Relaxed surfaces of VRuP2 (P21/m)

Miller indices refer to the conventional cell with roughly a = 5.4 Å, b = 3.2 Å, c = 6.2 Å, beta = 90.5°. A slab's termination, or an adsorbate's site, needn't be the most stable one. Unless it was free, the lattice is the bulk crystal's, which may come from another functional.

A (101) slab (24 P, 12 Ru and 12 V atoms), relaxed in RPBE:
48
Lattice="3.1445 0 0 0 16.6356 0 0 0 25.9628" pbc="T T F"
P 0.786 7.341 7.345
P 0.786 15.659 7.345
P 0.786 2.711 7.79
P 0.786 11.029 7.79
V 2.358 0.762 7.981
V 2.358 9.08 7.981
Ru 0.786 5.085 8.157
Ru 0.786 13.403 8.157
Ru 2.358 3.148 9.693
V 0.786 7.476 9.699
Ru 2.358 11.466 9.693
V 0.786 15.794 9.699
P 2.358 5.587 9.783
P 2.358 13.905 9.783
P 2.358 0.833 10.347
P 2.358 9.151 10.347
P 0.786 2.78 11.456
P 0.786 11.098 11.456
P 0.786 6.33 11.922
P 0.786 14.648 11.922
Ru 0.786 0.484 12.158
V 2.358 4.509 12.152
Ru 0.786 8.801 12.158
V 2.358 12.827 12.152
V 0.786 2.776 13.811
Ru 2.358 6.801 13.805
V 0.786 11.094 13.811
Ru 2.358 15.119 13.805
P 2.358 0.955 14.041
P 2.358 9.272 14.041
P 2.358 4.505 14.506
P 2.358 12.823 14.506
P 0.786 6.452 15.616
P 0.786 14.77 15.616
P 0.786 1.697 16.18
P 0.786 10.015 16.18
Ru 0.786 4.137 16.27
V 2.358 8.126 16.264
Ru 0.786 12.455 16.27
V 2.358 16.444 16.264
Ru 2.358 2.199 17.806
Ru 2.358 10.517 17.806
V 0.786 6.523 17.982
V 0.786 14.841 17.982
P 2.358 4.574 18.173
P 2.358 12.891 18.173
P 2.358 8.261 18.618
P 2.358 16.579 18.618

A (101) slab with H added as an adsorbate (1 H, 48 P, 24 Ru and 24 V atoms), relaxed in RPBE with the first 48 atoms held:
97
Lattice="6.289 0 0 0 16.6356 0 0 0 25.9628" pbc="T T F"
P 0.786 7.341 6.095
P 3.931 7.341 6.095
P 0.786 15.659 6.095
P 3.931 15.659 6.095
P 0.786 2.711 6.54
P 3.931 2.711 6.54
P 0.786 11.029 6.54
P 3.931 11.029 6.54
V 2.358 0.762 6.731
V 5.503 0.762 6.731
V 2.358 9.08 6.731
V 5.503 9.08 6.731
Ru 0.786 5.085 6.907
Ru 3.931 5.085 6.907
Ru 0.786 13.403 6.907
Ru 3.931 13.403 6.907
Ru 2.358 3.148 8.443
Ru 5.503 3.148 8.443
V 0.786 7.476 8.449
V 3.931 7.476 8.449
Ru 2.358 11.466 8.443
Ru 5.503 11.466 8.443
V 0.786 15.794 8.449
V 3.931 15.794 8.449
P 2.358 5.587 8.533
P 5.503 5.587 8.533
P 2.358 13.905 8.533
P 5.503 13.905 8.533
P 2.358 0.833 9.097
P 5.503 0.833 9.097
P 2.358 9.151 9.097
P 5.503 9.151 9.097
P 0.786 2.78 10.206
P 3.931 2.78 10.206
P 0.786 11.098 10.206
P 3.931 11.098 10.206
P 0.786 6.33 10.672
P 3.931 6.33 10.672
P 0.786 14.648 10.672
P 3.931 14.648 10.672
Ru 0.786 0.484 10.908
Ru 3.931 0.484 10.908
V 2.358 4.509 10.902
V 5.503 4.509 10.902
Ru 0.786 8.801 10.908
Ru 3.931 8.801 10.908
V 2.358 12.827 10.902
V 5.503 12.827 10.902
Ru 2.359 6.812 12.548
V 0.783 2.78 12.557
V 3.931 2.782 12.556
Ru 5.501 6.789 12.567
V 0.785 11.104 12.551
V 3.935 11.097 12.559
Ru 2.368 15.126 12.551
Ru 5.491 15.102 12.57
P 2.358 0.962 12.79
P 5.502 0.955 12.795
P 2.355 9.286 12.799
P 5.507 9.28 12.805
P 2.357 4.514 13.21
P 2.367 12.827 13.211
P 5.502 4.486 13.314
P 5.499 12.798 13.317
P 0.796 6.456 14.368
P 3.918 6.451 14.358
P 0.796 14.772 14.351
P 3.918 14.754 14.371
P 0.793 10.002 14.84
P 0.794 1.693 14.892
P 3.918 1.694 14.893
P 3.922 9.984 14.862
Ru 0.909 4.154 15.044
Ru 3.804 4.153 15.048
V 2.359 8.143 15.017
V 5.498 8.12 15.016
Ru 0.91 12.484 15.029
V 2.358 16.45 15.013
V 5.501 16.432 15.013
Ru 3.799 12.445 15.079
Ru 2.354 2.202 16.549
Ru 5.501 2.241 16.484
Ru 5.578 10.566 16.521
Ru 2.26 10.532 16.596
V 0.775 6.544 16.747
V 3.921 6.54 16.726
V 0.787 14.881 16.719
V 3.928 14.871 16.74
P 5.51 12.925 16.836
P 5.503 4.594 16.867
P 2.352 4.57 16.984
P 2.338 12.9 16.978
P 5.485 8.284 17.349
P 2.354 8.26 17.37
P 2.364 16.591 17.374
P 5.496 16.622 17.355
H 0.774 10.533 17.609

A (101) slab with H added as an adsorbate (1 H, 48 P, 24 Ru and 24 V atoms), relaxed in RPBE with the first 48 atoms held:
97
Lattice="6.289 0 0 0 16.6356 0 0 0 25.9628" pbc="T T F"
P 0.786 7.341 6.095
P 3.931 7.341 6.095
P 0.786 15.659 6.095
P 3.931 15.659 6.095
P 0.786 2.711 6.54
P 3.931 2.711 6.54
P 0.786 11.029 6.54
P 3.931 11.029 6.54
V 2.358 0.762 6.731
V 5.503 0.762 6.731
V 2.358 9.08 6.731
V 5.503 9.08 6.731
Ru 0.786 5.085 6.907
Ru 3.931 5.085 6.907
Ru 0.786 13.403 6.907
Ru 3.931 13.403 6.907
Ru 2.358 3.148 8.443
Ru 5.503 3.148 8.443
V 0.786 7.476 8.449
V 3.931 7.476 8.449
Ru 2.358 11.466 8.443
Ru 5.503 11.466 8.443
V 0.786 15.794 8.449
V 3.931 15.794 8.449
P 2.358 5.587 8.533
P 5.503 5.587 8.533
P 2.358 13.905 8.533
P 5.503 13.905 8.533
P 2.358 0.833 9.097
P 5.503 0.833 9.097
P 2.358 9.151 9.097
P 5.503 9.151 9.097
P 0.786 2.78 10.206
P 3.931 2.78 10.206
P 0.786 11.098 10.206
P 3.931 11.098 10.206
P 0.786 6.33 10.672
P 3.931 6.33 10.672
P 0.786 14.648 10.672
P 3.931 14.648 10.672
Ru 0.786 0.484 10.908
Ru 3.931 0.484 10.908
V 2.358 4.509 10.902
V 5.503 4.509 10.902
Ru 0.786 8.801 10.908
Ru 3.931 8.801 10.908
V 2.358 12.827 10.902
V 5.503 12.827 10.902
V 0.775 11.093 12.549
V 3.942 11.093 12.549
V 0.785 2.777 12.557
V 3.932 2.777 12.557
Ru 2.358 6.814 12.555
Ru 5.503 6.791 12.575
Ru 2.358 15.118 12.551
Ru 5.503 15.098 12.566
P 2.358 0.957 12.791
P 5.503 0.951 12.793
P 2.358 9.286 12.796
P 5.503 9.273 12.808
P 2.358 4.515 13.213
P 2.358 12.819 13.213
P 5.503 4.489 13.31
P 5.503 12.798 13.308
P 0.804 6.458 14.372
P 3.912 6.458 14.372
P 0.796 14.759 14.369
P 3.921 14.759 14.369
P 0.797 1.688 14.905
P 3.92 1.688 14.905
P 0.785 10.004 14.915
P 3.931 10.004 14.915
Ru 0.903 4.143 15.035
Ru 3.814 4.143 15.035
V 5.503 8.114 15.03
V 2.358 8.172 15.024
Ru 0.9 12.432 15.035
Ru 3.817 12.432 15.035
V 2.358 16.443 15.011
V 5.503 16.429 15.007
Ru 5.503 2.221 16.5
Ru 5.503 10.536 16.538
Ru 2.358 2.186 16.559
V 0.773 6.52 16.743
V 3.944 6.52 16.743
Ru 2.358 10.53 16.675
V 0.779 14.841 16.735
V 3.938 14.841 16.735
P 5.503 4.578 16.884
P 2.358 12.887 16.923
P 5.503 12.897 16.875
P 2.358 4.555 16.973
P 5.503 16.598 17.349
P 2.358 8.227 17.372
P 5.503 8.271 17.373
P 2.358 16.563 17.376
H 2.358 10.719 18.296

A (101) slab (48 P, 24 Ru and 24 V atoms), relaxed in RPBE with the first 48 atoms held:
96
Lattice="6.289 0 0 0 16.6356 0 0 0 25.9628" pbc="T T F"
P 0.786 7.341 6.095
P 3.931 7.341 6.095
P 0.786 15.659 6.095
P 3.931 15.659 6.095
P 0.786 2.711 6.54
P 3.931 2.711 6.54
P 0.786 11.029 6.54
P 3.931 11.029 6.54
V 2.358 0.762 6.731
V 5.503 0.762 6.731
V 2.358 9.08 6.731
V 5.503 9.08 6.731
Ru 0.786 5.085 6.907
Ru 3.931 5.085 6.907
Ru 0.786 13.403 6.907
Ru 3.931 13.403 6.907
Ru 2.358 3.148 8.443
Ru 5.503 3.148 8.443
V 0.786 7.476 8.449
V 3.931 7.476 8.449
Ru 2.358 11.466 8.443
Ru 5.503 11.466 8.443
V 0.786 15.794 8.449
V 3.931 15.794 8.449
P 2.358 5.587 8.533
P 5.503 5.587 8.533
P 2.358 13.905 8.533
P 5.503 13.905 8.533
P 2.358 0.833 9.097
P 5.503 0.833 9.097
P 2.358 9.151 9.097
P 5.503 9.151 9.097
P 0.786 2.78 10.206
P 3.931 2.78 10.206
P 0.786 11.098 10.206
P 3.931 11.098 10.206
P 0.786 6.33 10.672
P 3.931 6.33 10.672
P 0.786 14.648 10.672
P 3.931 14.648 10.672
Ru 0.786 0.484 10.908
Ru 3.931 0.484 10.908
V 2.358 4.509 10.902
V 5.503 4.509 10.902
Ru 0.786 8.801 10.908
Ru 3.931 8.801 10.908
V 2.358 12.827 10.902
V 5.503 12.827 10.902
Ru 2.353 6.812 12.546
Ru 2.355 15.13 12.549
V 0.785 2.781 12.557
V 3.932 2.783 12.557
Ru 5.507 6.789 12.565
V 0.784 11.099 12.557
V 3.932 11.1 12.556
Ru 5.506 15.107 12.568
P 2.358 0.964 12.79
P 5.502 0.958 12.795
P 2.359 9.283 12.793
P 5.502 9.276 12.8
P 2.358 4.515 13.21
P 2.358 12.832 13.212
P 5.503 4.487 13.315
P 5.502 12.803 13.317
P 0.797 6.455 14.364
P 3.919 6.456 14.359
P 0.796 14.772 14.364
P 3.921 14.774 14.36
P 0.796 1.698 14.896
P 3.921 1.698 14.896
P 0.794 10.012 14.885
P 3.922 10.013 14.888
Ru 0.912 4.156 15.047
Ru 3.804 4.156 15.046
V 2.359 8.138 15.016
V 5.501 8.118 15.019
Ru 0.913 12.476 15.05
V 5.502 16.439 15.017
V 2.359 16.456 15.015
Ru 3.802 12.476 15.052
Ru 5.502 2.248 16.489
Ru 2.36 10.524 16.544
Ru 5.502 10.566 16.481
Ru 2.359 2.208 16.552
V 0.786 6.555 16.73
V 3.932 6.555 16.73
V 0.785 14.877 16.732
V 3.928 14.878 16.73
P 5.503 4.604 16.865
P 5.503 12.918 16.862
P 2.358 4.579 16.981
P 2.355 12.897 16.984
P 2.359 8.275 17.377
P 5.505 8.31 17.359
P 2.356 16.594 17.378
P 5.502 16.627 17.359
